Relaxed point defects in BaAl2Te4 (P4/nbm)

Each is one defect in a periodic cell, named by the atoms that it adds and removes. Nearby atoms may have rearranged, and its site needn't be the most stable one. Unless it was free, the lattice is the bulk crystal's, which may come from another functional.

One Te vacancy (Al16Ba8Te31, charge +1, atomic moments summing to 0.4 μB), loosely relaxed in r2SCAN+rVV10:
55
Lattice="0 0 -13.4183 8.5506 8.5506 -6.7092 8.5506 -8.5506 -6.7092" pbc="T T T"
Al 14.982 2.106 -23.481
Te 12.195 -3.641 -21.873
Te 13.54 0.682 -21.812
Te 12.129 4.914 -21.846
Al 10.755 -2.211 -20.123
Ba 10.722 2.101 -20.119
Al 14.991 2.104 -20.126
Al 10.723 6.371 -20.141
Te 7.938 0.612 -18.459
Te 7.877 -7.873 -18.431
Te 9.293 -3.621 -18.429
Te 12.168 -0.746 -18.443
Te 16.423 0.676 -18.427
Te 13.551 3.544 -18.44
Te 9.306 4.952 -18.424
Al 10.742 -2.19 -16.784
Al 6.503 2.047 -16.837
Al 14.981 2.11 -16.77
Te 5.01 0.638 -15.153
Te 7.923 3.561 -15.188
Te 7.895 -5.03 -15.115
Te 12.179 -3.627 -15.057
Te 9.289 -0.746 -15.093
Te 13.57 0.653 -15.101
Al 5.709 2.861 -14.04
Ba 6.415 -2.215 -13.516
Ba 2.093 2.06 -13.454
Ba 10.761 2.134 -13.518
Al 10.723 6.373 -13.43
Ba 6.486 6.467 -13.449
Al 10.687 -2.135 -13.35
Te 3.643 -0.727 -11.777
Te 4.868 3.67 -11.769
Te 9.264 4.913 -11.762
Te 9.216 -3.566 -11.714
Te 12.121 -0.668 -11.722
Te 13.55 3.541 -11.731
Al 2.195 -2.136 -10.088
Al 10.693 -2.141 -10.08
Al 10.689 6.355 -10.087
Al 5.539 2.982 -9.393
Te 7.866 -4.997 -8.408
Te 3.632 -3.579 -8.428
Te 0.765 -0.713 -8.405
Te 9.291 -0.747 -8.361
Te 7.843 3.58 -8.374
Te 9.253 7.774 -8.405
Te 4.948 0.686 -8.346
Al 6.445 -6.444 -6.709
Ba 6.439 -2.181 -6.696
Al 6.472 2.066 -6.66
Ba 2.14 2.08 -6.617
Ba 6.463 6.404 -6.619
Te 3.603 -0.768 -5.014
Te 5.023 3.517 -4.992

One Te vacancy (Al16Ba8Te31, charge -1, atomic moments summing to 0.4 μB), relaxed in r2SCAN+rVV10:
55
Lattice="0 0 -13.4183 8.5506 8.5506 -6.7092 8.5506 -8.5506 -6.7092" pbc="T T T"
Al 14.948 2.119 -23.486
Te 12.099 -3.552 -21.847
Te 13.515 0.696 -21.8
Al 10.657 -2.114 -20.16
Al 14.956 2.136 -20.128
Ba 10.632 2.16 -20.147
Al 10.686 6.404 -20.112
Te 7.846 -7.847 -18.453
Te 12.094 -0.679 -18.463
Te 16.395 0.696 -18.455
Te 9.225 -3.54 -18.443
Te 7.836 0.713 -18.447
Te 13.524 3.571 -18.434
Te 9.241 4.984 -18.408
Al 10.66 -2.102 -16.782
Al 10.684 6.412 -16.753
Al 6.427 2.125 -16.715
Te 7.838 -4.984 -15.122
Te 3.588 -3.574 -15.097
Te 12.102 -3.554 -15.133
Te 9.218 -0.672 -15.088
Te 13.522 0.707 -15.107
Te 7.848 3.568 -15.069
Te 12.116 4.954 -15.102
Te 9.238 7.832 -15.082
Te 4.998 0.719 -15.038
Al 10.678 -2.129 -13.437
Ba 6.407 -2.049 -13.443
Ba 2.209 2.143 -13.402
Ba 10.589 2.137 -13.43
Ba 6.398 6.347 -13.408
Al 10.693 6.405 -13.403
Al 6.628 1.945 -13.144
Te 12.103 -0.675 -11.758
Te 9.219 -3.547 -11.75
Te 3.583 -0.716 -11.717
Te 4.966 3.586 -11.736
Te 13.519 3.573 -11.726
Te 9.257 4.97 -11.706
Al 6.605 1.924 -10.342
Al 6.42 -6.415 -10.067
Al 10.67 -2.117 -10.085
Te 7.837 3.549 -8.454
Te 7.851 -4.977 -8.397
Te 9.212 -0.673 -8.446
Te 4.986 0.696 -8.43
Al 6.415 2.126 -6.77
Al 6.408 -6.408 -6.71
Ba 6.382 -2.092 -6.727
Ba 2.195 2.116 -6.747
Ba 6.424 6.367 -6.744
Te 3.572 -0.699 -5.015
Te 4.997 3.541 -5.012
Al 2.142 -2.129 -3.337
Te 0.711 -0.691 -1.662

One Al vacancy (Al15Ba8Te32, charge -2, atomic moments summing to 0.6 μB), relaxed in r2SCAN+rVV10:
55
Lattice="0 0 -13.4183 8.5506 8.5506 -6.7092 8.5506 -8.5506 -6.7092" pbc="T T T"
Al 14.963 2.125 -23.482
Te 12.114 -3.558 -21.883
Te 13.516 0.705 -21.806
Al 10.681 -2.141 -20.18
Ba 10.605 2.166 -20.157
Al 14.959 2.137 -20.129
Te 9.232 -3.563 -18.477
Te 12.109 -0.692 -18.492
Te 7.835 0.708 -18.455
Te 7.857 -7.848 -18.449
Te 16.389 0.691 -18.449
Te 9.262 4.992 -18.373
Al 10.699 -2.153 -16.819
Al 6.412 2.132 -16.773
Al 14.962 2.131 -16.773
Te 12.129 -3.585 -15.154
Te 9.26 -0.715 -15.159
Te 7.848 -4.982 -15.112
Te 3.595 -3.559 -15.067
Te 4.989 0.705 -15.092
Te 13.535 0.693 -15.096
Te 7.839 3.565 -15.103
Te 12.114 4.971 -15.066
Te 9.224 7.829 -15.048
Al 10.694 -2.14 -13.472
Al 2.145 -2.139 -13.365
Ba 6.447 -2.058 -13.389
Ba 10.622 2.104 -13.4
Ba 2.219 2.168 -13.391
Ba 6.376 6.321 -13.377
Al 10.68 6.409 -13.364
Al 6.408 2.138 -13.298
Te 9.262 -3.58 -11.769
Te 12.149 -0.718 -11.786
Te 4.98 -4.976 -11.726
Te 3.59 -0.699 -11.695
Te 7.887 0.708 -11.749
Te 4.945 3.555 -11.727
Te 13.526 3.566 -11.724
Te 9.241 4.968 -11.682
Al 10.676 -2.113 -10.11
Al 2.148 -2.113 -10.016
Al 10.676 6.398 -10.017
Te 7.845 -4.976 -8.403
Te 9.238 -0.698 -8.429
Te 4.937 0.708 -8.378
Te 7.88 3.56 -8.399
Al 6.417 2.141 -6.83
Al 6.416 -6.414 -6.709
Ba 6.379 -2.058 -6.737
Ba 2.202 2.108 -6.728
Ba 6.452 6.323 -6.748
Te 3.565 -0.714 -4.971
Te 4.986 3.565 -5.025
Te 0.716 -0.692 -1.636

One interstitial Te atom (Al16Ba8Te33, charge -1, atomic moments summing to 0.6 μB), loosely relaxed in r2SCAN+rVV10:
57
Lattice="0 0 -13.4183 8.5506 8.5506 -6.7092 8.5506 -8.5506 -6.7092" pbc="T T T"
Te 16.181 0.646 -25.225
Al 14.817 2.065 -23.499
Te 12.13 4.897 -21.885
Te 12.08 -3.626 -21.823
Te 13.418 0.664 -21.772
Al 10.644 -2.178 -20.143
Al 14.902 2.08 -20.11
Ba 10.673 2.209 -20.042
Ba 14.804 -2.249 -19.946
Te 9.228 -3.621 -18.445
Te 12.048 -0.715 -18.448
Te 7.921 0.697 -18.413
Te 16.318 0.675 -18.394
Te 9.302 5.277 -18.341
Al 10.679 -2.207 -16.784
Al 6.445 2.154 -16.798
Al 14.91 2.154 -16.771
Te 7.796 -5.114 -15.156
Te 5.04 0.674 -15.174
Te 13.432 0.699 -15.155
Te 12.13 -3.619 -15.123
Te 9.312 -0.713 -15.119
Te 7.833 3.612 -15.125
Te 8.839 7.646 -14.829
Ba 6.562 -2.249 -13.618
Al 2.225 -2.153 -13.472
Al 6.455 2.082 -13.459
Al 14.84 2.145 -13.467
Ba 10.683 2.21 -13.524
Al 10.715 -2.177 -13.424
Ba 2.154 2.022 -13.426
Al 10.585 6.391 -13.378
Te 3.974 -0.902 -12.019
Te 7.938 0.666 -11.796
Te 4.978 -4.936 -11.734
Te 9.28 -3.628 -11.744
Te 12.114 -0.712 -11.748
Te 5.01 3.436 -11.704
Te 13.439 3.577 -11.746
Te 9.233 4.89 -11.675
Al 10.68 -2.151 -10.075
Al 2.124 -1.481 -10.072
Te 2.127 1.273 -10.082
Al 6.537 2.065 -10.07
Al 10.682 6.362 -10.073
Te 3.502 -3.278 -8.515
Te 7.814 -5.001 -8.385
Te 9.241 -0.717 -8.401
Te 7.915 3.576 -8.404
Te 9.26 7.81 -8.417
Te 5.176 0.64 -8.348
Ba 6.405 6.38 -6.756
Ba 6.399 -2.173 -6.69
Ba 2.103 2.021 -6.729
Al 6.515 2.141 -6.686
Te 4.992 3.547 -5.059
Te 3.555 -0.744 -5.021

One interstitial Ba atom (Al16Ba9Te32, charge +1, atomic moments summing to 0.4 μB), relaxed in r2SCAN+rVV10:
57
Lattice="0 0 -13.4183 8.5506 8.5506 -6.7092 8.5506 -8.5506 -6.7092" pbc="T T T"
Al 14.967 2.099 -23.498
Te 12.183 -3.531 -21.897
Te 13.535 0.651 -21.846
Te 12.107 4.93 -21.803
Al 10.745 -2.168 -20.151
Al 10.617 6.365 -20.158
Al 14.944 2.05 -20.12
Ba 10.672 2.107 -20.146
Te 7.863 -7.864 -18.513
Te 9.277 -3.63 -18.484
Te 7.857 0.676 -18.493
Te 13.495 3.527 -18.473
Te 12.157 -0.75 -18.446
Te 16.311 0.598 -18.398
Te 9.216 4.957 -18.427
Al 10.679 -2.15 -16.783
Al 6.473 2.093 -16.786
Al 14.882 2.095 -16.785
Al 10.677 6.381 -16.785
Te 5.041 0.599 -15.174
Te 7.859 -5.034 -15.069
Te 12.081 -3.628 -15.082
Te 9.203 -0.746 -15.122
Te 13.5 0.676 -15.076
Te 7.861 3.524 -15.097
Te 12.137 4.958 -15.141
Te 9.262 7.827 -15.067
Ba 2.134 2.103 -13.961
Al 6.411 2.047 -13.451
Ba 6.386 -2.182 -13.42
Al 10.611 -2.167 -13.417
Ba 10.681 2.103 -13.423
Ba 6.422 6.371 -13.447
Te 3.536 -0.721 -11.797
Te 12.105 -0.725 -11.788
Te 4.946 3.511 -11.791
Te 9.251 4.926 -11.769
Te 9.174 -3.531 -11.671
Te 7.823 0.65 -11.726
Al 10.678 -2.094 -10.074
Ba 2.127 2.105 -10.071
Al 6.39 2.096 -10.074
Al 10.677 6.314 -10.076
Te 7.765 -4.949 -8.476
Te 9.174 7.738 -8.464
Te 9.253 -0.723 -8.361
Te 7.818 3.558 -8.436
Te 4.943 0.686 -8.349
Al 6.397 -6.39 -6.736
Al 2.185 -2.183 -6.704
Ba 6.416 -2.16 -6.719
Al 6.408 2.159 -6.706
Ba 6.388 6.387 -6.725
Ba 2.12 2.103 -6.197
Te 4.989 -4.986 -5.007
Te 3.629 -0.812 -4.98
Te 5.042 3.601 -4.965

One interstitial Al atom (Al17Ba8Te32, charge +2, atomic moments summing to 0.4 μB), relaxed in r2SCAN+rVV10:
57
Lattice="0 0 -13.4183 8.5506 8.5506 -6.7092 8.5506 -8.5506 -6.7092" pbc="T T T"
Te 12.15 -3.478 -21.851
Te 13.575 0.697 -21.819
Ba 10.705 -6.31 -20.398
Ba 10.708 2.112 -20.176
Al 10.56 6.386 -20.169
Al 10.684 -2.095 -20.127
Ba 14.887 -2.134 -20.034
Te 9.276 -3.578 -18.452
Te 7.791 0.756 -18.504
Te 9.189 4.906 -18.47
Te 8.004 -7.8 -18.407
Te 12.113 -0.664 -18.423
Te 16.4 0.688 -18.438
Al 10.692 -2.134 -16.778
Al 6.41 2.163 -16.767
Al 10.692 6.146 -16.778
Al 6.468 -6.405 -16.738
Te 7.966 -5.018 -15.105
Te 12.105 -3.579 -15.102
Te 3.565 -3.52 -15.088
Te 9.269 -0.665 -15.135
Te 4.984 0.688 -15.121
Te 13.593 0.757 -15.052
Te 7.831 3.6 -15.088
Te 9.284 7.763 -15.148
Ba 6.5 -2.137 -13.522
Ba 14.922 -2.123 -13.457
Al 6.448 -6.409 -13.426
Al 10.699 -2.093 -13.43
Al 6.385 2.14 -13.421
Ba 10.675 2.111 -13.382
Ba 10.68 -6.31 -13.163
Te 5.002 -4.952 -11.758
Te 9.269 5.029 -11.759
Te 9.234 -3.478 -11.706
Te 3.541 -0.777 -11.696
Te 12.151 -0.658 -11.748
Te 7.808 0.695 -11.737
Te 4.869 3.532 -11.743
Al 6.424 -6.389 -10.082
Al 10.693 -2.046 -10.07
Al 2.121 0.923 -10.074
Al 6.364 2.143 -10.109
Te 7.867 -4.899 -8.463
Te 3.645 -3.644 -8.377
Te 9.235 -0.66 -8.391
Te 4.824 0.753 -8.44
Te 7.785 3.572 -8.445
Te 9.206 7.868 -8.416
Al 6.506 -6.322 -6.721
Al 2.274 -2.166 -6.676
Ba 6.461 -2.117 -6.686
Al 6.327 2.223 -6.711
Te 5.049 -4.98 -4.984
Te 3.627 -0.682 -5.013
Te 4.967 3.649 -4.97
Al 2.142 -2.096 -3.36

Te in place of one Ba atom (Al16Ba7Te33, charge +2), relaxed in r2SCAN+rVV10:
56
Lattice="0 0 -13.4183 8.5506 8.5506 -6.7092 8.5506 -8.5506 -6.7092" pbc="T T T"
Te 13.604 0.716 -21.866
Te 11.99 -3.788 -21.775
Te 10.636 -6.448 -20.148
Al 10.688 -2.157 -20.137
Ba 10.69 2.12 -20.128
Te 8.058 -7.713 -18.504
Te 9.382 -3.783 -18.489
Te 12.122 -0.726 -18.473
Te 16.432 0.641 -18.483
Te 9.26 4.997 -18.451
Te 7.787 0.716 -18.402
Al 6.501 -6.329 -16.777
Al 10.76 -2.221 -16.786
Al 6.327 2.205 -16.776
Te 9.26 -0.78 -15.155
Te 7.87 -4.904 -15.088
Te 12.19 -3.59 -15.098
Te 3.577 -3.545 -15.097
Te 13.548 0.711 -15.09
Te 4.766 0.836 -15.061
Te 7.827 3.569 -15.1
Te 9.182 7.873 -15.077
Al 6.462 -6.411 -13.423
Al 10.691 -2.18 -13.426
Al 2.14 -2.129 -13.418
Ba 6.364 -2.077 -13.422
Al 6.385 2.148 -13.424
Ba 10.689 2.129 -13.427
Ba 6.368 6.359 -13.413
Te 9.189 -3.586 -11.756
Te 3.437 -0.492 -11.789
Te 7.825 0.722 -11.761
Te 4.767 3.446 -11.772
Te 5.054 -4.994 -11.676
Te 12.119 -0.775 -11.698
Te 9.278 5.055 -11.679
Al 6.507 -6.501 -10.074
Al 10.626 -2.223 -10.065
Al 2.06 -2.042 -10.063
Al 6.326 2.08 -10.072
Te 3.566 -3.489 -8.456
Te 7.799 3.557 -8.456
Te 8.07 -5.118 -8.365
Te 9.261 -0.723 -8.386
Te 4.961 0.65 -8.371
Al 6.424 -6.407 -6.718
Ba 6.457 -2.17 -6.728
Al 2.142 -2.084 -6.715
Ba 2.148 2.148 -6.717
Al 6.38 2.141 -6.717
Ba 6.461 6.458 -6.709
Te 3.651 -0.675 -5.063
Te 5 -4.977 -5.042
Te 4.96 3.635 -5.05
Al 2.231 -2.045 -3.368
Te 0.828 -0.508 -1.641

Te in place of one Ba atom (Al16Ba7Te33, charge -2), loosely relaxed in r2SCAN+rVV10:
56
Lattice="0 0 -13.4183 8.5506 8.5506 -6.7092 8.5506 -8.5506 -6.7092" pbc="T T T"
Te 16.056 0.556 -25.186
Al 14.811 2.1 -23.559
Te 12.188 -3.641 -21.905
Te 13.411 0.749 -21.805
Ba 15.005 -2.046 -20.271
Al 10.767 -2.299 -20.192
Ba 10.675 2.115 -20.102
Te 9.4 -3.779 -18.474
Te 12.124 -0.744 -18.524
Te 9.229 4.991 -18.478
Te 7.867 0.652 -18.429
Al 10.69 -2.181 -16.862
Al 6.388 2.082 -16.757
Al 10.669 6.349 -16.772
Te 7.743 -4.964 -15.226
Te 12.149 -3.54 -15.157
Te 9.259 -0.729 -15.179
Te 13.442 0.727 -15.224
Te 7.887 3.579 -15.194
Te 3.545 -3.5 -15.116
Te 12.137 4.96 -15.12
Te 4.911 0.827 -15.021
Al 6.35 -6.347 -13.474
Ba 6.429 -2.068 -13.522
Al 10.675 -2.145 -13.459
Ba 14.921 -2.137 -13.525
Al 2.06 -2.048 -13.467
Ba 10.652 2.128 -13.472
Al 14.872 2.109 -13.471
Al 6.406 2.266 -13.418
Te 7.824 -7.749 -11.816
Te 4.944 -4.887 -11.772
Te 9.261 -3.61 -11.791
Te 12.085 -0.698 -11.789
Te 7.852 0.729 -11.783
Te 13.429 3.599 -11.779
Te 3.566 -0.708 -11.695
Te 5.351 3.912 -11.685
Te 9.287 5.007 -11.748
Te 2.35 1.826 -11.441
Al 6.386 -6.333 -10.093
Al 10.734 -2.199 -10.094
Al 6.502 2.226 -10.099
Te 5.1 0.698 -8.454
Te 7.844 -5.039 -8.383
Te 9.281 -0.798 -8.391
Te 0.727 -0.721 -8.434
Te 7.958 3.55 -8.37
Ba 2.156 2.143 -7.045
Ba 6.467 -2.192 -6.708
Al 2.169 -2.134 -6.713
Al 6.482 2.102 -6.723
Te 3.575 -0.646 -5.063
Te 4.997 3.513 -5.078
Al 2.098 -2.049 -3.362
Te 0.697 -0.591 -1.699

Te in place of one Ba atom (Al16Ba7Te33, charge -4), relaxed in r2SCAN+rVV10:
56
Lattice="0 0 -13.4183 8.5506 8.5506 -6.7092 8.5506 -8.5506 -6.7092" pbc="T T T"
Te 16.343 0.544 -25.067
Al 14.942 2.032 -23.506
Te 12.098 -3.514 -21.869
Te 13.482 0.699 -21.778
Te 12.121 4.966 -21.843
Al 10.661 -2.173 -20.132
Ba 10.697 2.171 -20.136
Al 14.929 2.156 -20.123
Te 10.677 -6.252 -19.988
Te 12.125 -0.659 -18.47
Te 7.897 0.709 -18.503
Te 9.171 -3.405 -18.356
Te 16.356 0.742 -18.448
Te 9.261 4.966 -18.444
Al 10.62 -1.996 -16.78
Al 6.439 2.036 -16.768
Te 4.981 0.624 -15.181
Te 7.836 -5.022 -15.142
Te 12.071 -3.513 -15.141
Te 13.535 0.732 -15.102
Te 7.803 3.541 -15.098
Te 12.156 4.922 -15.108
Te 9.26 7.772 -15.093
Te 9.238 -0.596 -15.048
Ba 14.952 -2.121 -13.452
Al 2.149 -2.095 -13.426
Ba 6.409 -2.127 -13.45
Al 10.68 -2.073 -13.42
Al 6.283 2.08 -13.434
Ba 10.705 2.153 -13.414
Ba 6.337 6.336 -13.383
Al 10.69 6.343 -13.427
Te 4.919 -4.913 -11.818
Te 12.145 -0.618 -11.799
Te 7.848 0.721 -11.773
Te 4.709 3.409 -11.802
Te 9.279 -3.516 -11.716
Te 3.623 -0.763 -11.721
Te 9.217 4.93 -11.746
Al 2.203 -2.177 -10.097
Al 10.761 -2.027 -10.067
Al 6.433 2.305 -10.143
Al 10.627 6.384 -10.052
Al 6.446 -6.214 -9.99
Te 9.257 -0.641 -8.405
Te 5.028 0.759 -8.414
Te 9.24 7.813 -8.411
Te 8.227 -5.213 -8.281
Te 7.919 3.635 -8.338
Ba 6.481 -2.206 -6.817
Al 6.567 -6.508 -6.712
Ba 2.132 2.118 -6.719
Al 6.451 2.17 -6.726
Te 5.054 -5.017 -5.067
Te 3.578 -0.778 -5.058
Te 4.995 3.543 -5.002

Te in place of one Ba atom (Al16Ba7Te33, charge +1, atomic moments summing to 0.6 μB), loosely relaxed in r2SCAN+rVV10:
56
Lattice="0 0 -13.4183 8.5506 8.5506 -6.7092 8.5506 -8.5506 -6.7092" pbc="T T T"
Te 13.625 0.692 -21.881
Te 11.97 -3.81 -21.726
Te 10.666 -6.368 -20.248
Al 10.653 6.422 -20.17
Al 10.661 -2.15 -20.106
Ba 10.714 2.098 -20.126
Te 8.102 -7.687 -18.561
Te 9.309 -3.697 -18.462
Te 12.118 -0.715 -18.463
Te 7.783 0.702 -18.368
Te 9.268 4.988 -18.439
Al 6.534 -6.364 -16.808
Al 10.712 -2.189 -16.782
Al 6.318 2.204 -16.757
Te 7.872 -4.915 -15.102
Te 3.579 -3.569 -15.112
Te 12.164 -3.57 -15.103
Te 9.253 -0.753 -15.112
Te 13.548 0.708 -15.096
Te 7.83 3.57 -15.107
Te 9.21 7.852 -15.088
Te 4.753 0.883 -15.006
Al 6.455 -6.413 -13.442
Al 10.686 -2.18 -13.409
Ba 6.337 -2.064 -13.41
Ba 10.718 2.102 -13.441
Al 6.39 2.2 -13.366
Ba 6.4 6.381 -13.392
Te 7.875 -7.876 -11.769
Te 9.184 -3.602 -11.753
Te 3.432 -0.519 -11.831
Te 7.843 0.711 -11.753
Te 9.284 4.959 -11.75
Te 5.021 -4.995 -11.719
Te 12.13 -0.809 -11.669
Te 4.954 3.582 -11.66
Al 6.472 -6.455 -10.079
Al 2.102 -2.051 -10.086
Al 10.609 -2.247 -10.047
Al 6.425 2.137 -10.046
Te 3.585 -3.516 -8.469
Te 7.949 -5.015 -8.405
Te 9.266 -0.714 -8.383
Te 4.996 0.683 -8.389
Te 7.882 3.548 -8.375
Al 6.434 -6.39 -6.739
Ba 6.43 -2.151 -6.713
Al 2.152 -2.125 -6.731
Ba 2.154 2.124 -6.735
Al 6.403 2.132 -6.694
Ba 6.456 6.451 -6.707
Te 4.999 -4.998 -5.035
Te 3.6 -0.704 -5.04
Te 4.958 3.624 -5.046
Al 2.157 -2.136 -3.383
Te 0.708 -0.682 -1.735

Te in place of one Ba atom (Al16Ba7Te33, charge -1, atomic moments summing to 0.6 μB), relaxed in r2SCAN+rVV10:
56
Lattice="0 0 -13.4183 8.5506 8.5506 -6.7092 8.5506 -8.5506 -6.7092" pbc="T T T"
Te 16.222 0.626 -25.165
Al 14.876 2.126 -23.516
Te 12.158 -3.668 -21.882
Te 13.461 0.73 -21.808
Al 10.773 -2.247 -20.209
Ba 14.967 -2.131 -20.215
Ba 10.69 2.128 -20.108
Te 9.349 -3.695 -18.471
Te 12.13 -0.746 -18.494
Te 7.871 0.638 -18.472
Te 9.242 5.025 -18.473
Al 10.73 -2.177 -16.802
Al 6.414 2.055 -16.779
Te 7.796 -4.966 -15.173
Te 9.273 -0.734 -15.162
Te 13.495 0.739 -15.173
Te 7.879 3.547 -15.175
Te 12.154 -3.59 -15.131
Te 3.537 -3.507 -15.123
Te 4.929 0.741 -15.095
Te 9.223 7.872 -15.113
Ba 6.408 -2.089 -13.501
Al 2.054 -2.04 -13.494
Al 6.424 2.133 -13.467
Ba 10.688 2.129 -13.469
Al 6.373 -6.369 -13.449
Al 10.7 -2.147 -13.446
Te 7.809 -7.799 -11.786
Te 4.957 -4.912 -11.753
Te 9.265 -3.573 -11.762
Te 12.13 -0.697 -11.782
Te 3.482 -0.587 -11.764
Te 7.888 0.682 -11.783
Te 13.492 3.594 -11.771
Te 9.245 4.988 -11.762
Te 2.145 2.12 -11.716
Te 5.158 3.651 -11.729
Al 6.418 -6.334 -10.075
Al 10.76 -2.177 -10.082
Al 2.092 -2.09 -10.081
Al 6.507 2.138 -10.095
Al 10.622 6.474 -10.077
Te 3.555 -3.533 -8.455
Te 7.896 -5.009 -8.398
Te 9.298 -0.76 -8.4
Te 5.033 0.696 -8.448
Te 7.926 3.543 -8.401
Al 6.403 -6.401 -6.763
Ba 6.424 -2.173 -6.778
Ba 2.145 2.138 -6.809
Ba 6.42 6.408 -6.805
Al 2.128 -2.124 -6.729
Al 6.46 2.102 -6.738
Te 3.569 -0.694 -5.061
Te 5.02 3.523 -5.059
Te 0.675 -0.601 -1.73

Te in place of one Ba atom (Al16Ba7Te33, charge -3, atomic moments summing to 0.5 μB), relaxed in r2SCAN+rVV10:
56
Lattice="0 0 -13.4183 8.5506 8.5506 -6.7092 8.5506 -8.5506 -6.7092" pbc="T T T"
Te 16.335 0.576 -25.076
Al 14.934 2.044 -23.492
Te 12.14 -3.47 -21.886
Te 13.494 0.698 -21.755
Te 12.119 4.966 -21.826
Te 10.688 -6.338 -20.096
Al 10.681 -2.177 -20.133
Ba 14.9 -2.179 -20.101
Al 14.953 2.145 -20.119
Ba 10.692 2.165 -20.13
Te 12.126 -0.66 -18.458
Te 7.886 0.705 -18.516
Te 9.193 -3.427 -18.371
Te 16.385 0.708 -18.449
Te 9.259 4.975 -18.445
Al 10.622 -2.008 -16.781
Al 6.446 2.049 -16.778
Te 5.027 0.6 -15.188
Te 7.838 -5.015 -15.133
Te 12.084 -3.508 -15.142
Te 9.247 -0.599 -15.052
Te 13.554 0.741 -15.106
Te 7.809 3.555 -15.109
Te 12.138 4.926 -15.106
Te 9.271 7.784 -15.105
Al 6.297 2.087 -13.458
Al 2.145 -2.08 -13.424
Ba 6.423 -2.131 -13.433
Al 10.69 -2.072 -13.425
Ba 14.958 -2.137 -13.433
Ba 10.685 2.162 -13.415
Al 10.69 6.361 -13.426
Te 12.141 -0.608 -11.798
Te 7.829 0.741 -11.752
Te 4.797 3.456 -11.788
Te 4.986 -4.955 -11.734
Te 9.287 -3.503 -11.713
Te 3.625 -0.752 -11.725
Te 9.239 4.934 -11.743
Al 2.205 -2.168 -10.1
Al 10.76 -2.015 -10.069
Al 6.377 2.222 -10.121
Al 6.466 -6.327 -10.018
Al 10.629 6.385 -10.041
Te 9.259 -0.653 -8.398
Te 4.987 0.724 -8.4
Te 7.854 3.597 -8.406
Te 9.223 7.808 -8.41
Te 8.049 -5.11 -8.339
Ba 6.473 -2.177 -6.781
Al 6.534 -6.474 -6.681
Ba 2.146 2.125 -6.713
Al 6.428 2.154 -6.731
Te 5.032 -4.993 -5.034
Te 3.566 -0.77 -5.041
Te 4.991 3.543 -5.009

Te in place of one Al atom (Al15Ba8Te33, charge +2, atomic moments summing to 0.6 μB), relaxed in r2SCAN+rVV10:
56
Lattice="0 0 -13.4183 8.5506 8.5506 -6.7092 8.5506 -8.5506 -6.7092" pbc="T T T"
Al 14.962 2.133 -23.483
Te 12.105 4.955 -21.89
Te 13.522 0.709 -21.817
Te 12.136 -3.581 -21.701
Ba 10.579 -6.477 -20.218
Ba 15.018 -2.036 -20.211
Al 10.674 -2.119 -20.049
Ba 10.79 2.071 -20.038
Te 9.238 4.968 -18.552
Te 7.851 -7.841 -18.44
Te 9.27 -3.597 -18.367
Te 12.155 -0.726 -18.369
Te 7.891 0.655 -18.367
Te 16.395 0.7 -18.442
Al 6.41 2.12 -16.775
Al 14.962 2.126 -16.774
Al 10.693 -2.143 -16.722
Te 4.936 0.652 -15.18
Te 7.889 3.592 -15.185
Te 7.853 -4.984 -15.12
Te 12.13 -3.588 -15.078
Te 13.529 0.698 -15.105
Te 9.242 -0.71 -14.964
Al 6.392 2.144 -13.621
Ba 6.35 -2.236 -13.489
Al 2.15 -2.121 -13.498
Ba 10.778 2.187 -13.498
Al 10.663 6.385 -13.507
Al 6.414 -6.413 -13.421
Al 14.959 2.138 -13.418
Ba 10.597 -6.364 -13.341
Al 10.712 -2.167 -13.331
Ba 14.909 -2.037 -13.336
Te 7.882 0.658 -11.967
Te 4.868 3.663 -12.028
Te 3.58 -0.693 -11.786
Te 9.243 4.963 -11.762
Te 4.984 -4.977 -11.717
Te 12.102 -0.68 -11.661
Te 13.519 3.565 -11.718
Te 9.229 -3.557 -11.649
Al 2.149 -2.125 -10.128
Te 6.407 2.211 -10.064
Al 10.682 6.407 -10.117
Al 10.674 -2.124 -10
Te 3.595 -3.556 -8.479
Te 0.723 -0.68 -8.467
Te 9.22 7.823 -8.469
Te 7.839 -4.977 -8.413
Te 9.244 -0.692 -8.343
Te 4.938 0.654 -8.157
Te 7.954 3.661 -8.104
Ba 6.47 -2.237 -6.642
Al 6.431 2.142 -6.509
Te 3.583 -0.708 -5.163
Te 4.936 3.595 -4.948

Ba in place of one Te atom (Al16Ba9Te31, charge +2), loosely relaxed in r2SCAN+rVV10:
56
Lattice="0 0 -13.4183 8.5506 8.5506 -6.7092 8.5506 -8.5506 -6.7092" pbc="T T T"
Al 14.952 2.088 -23.498
Te 12.169 -3.614 -21.904
Te 12.048 4.835 -21.881
Te 13.523 0.661 -21.815
Al 10.718 6.375 -20.181
Al 10.834 -2.294 -20.078
Al 14.986 2.086 -20.148
Ba 10.764 2.124 -19.974
Te 12.231 -0.777 -18.458
Te 16.406 0.632 -18.461
Te 7.837 0.717 -18.501
Te 7.929 -7.815 -18.439
Te 9.325 -3.699 -18.45
Te 9.295 4.996 -18.436
Al 10.687 -2.148 -16.881
Al 6.374 2.147 -16.826
Te 4.966 0.642 -15.254
Te 7.876 3.57 -15.274
Te 9.255 -0.733 -15.193
Te 7.882 -5.045 -15.148
Te 12.077 -3.514 -15.098
Te 13.612 0.641 -15.139
Ba 10.77 2.204 -13.842
Ba 6.331 -2.213 -13.724
Al 6.864 1.654 -13.616
Ba 2.21 2.048 -13.524
Ba 6.49 6.345 -13.503
Al 10.726 6.337 -13.48
Ba 10.617 -6.473 -13.324
Al 10.54 -2.029 -13.326
Ba 14.957 -2.007 -13.196
Te 5.176 3.392 -11.962
Te 3.683 -0.734 -11.827
Te 13.497 3.487 -11.762
Te 9.285 4.816 -11.803
Te 5.049 -4.986 -11.742
Te 9.108 -3.474 -11.71
Te 11.901 -0.518 -11.706
Ba 7.87 1.124 -10.543
Al 6.478 -6.437 -10.084
Al 2.217 -2.101 -10.124
Al 10.648 6.321 -10.108
Al 10.667 -2.161 -10.042
Al 5.291 3.292 -9.423
Te 3.723 -3.497 -8.491
Te 7.889 -4.991 -8.413
Te 0.753 -0.738 -8.425
Te 4.916 0.864 -8.44
Te 9.241 7.775 -8.434
Te 7.669 3.808 -8.343
Te 9.302 -0.805 -8.229
Al 6.459 -6.438 -6.728
Al 6.38 2.187 -6.657
Ba 6.418 -2.213 -6.57
Te 3.542 -0.781 -5.047
Te 4.898 3.603 -5.023
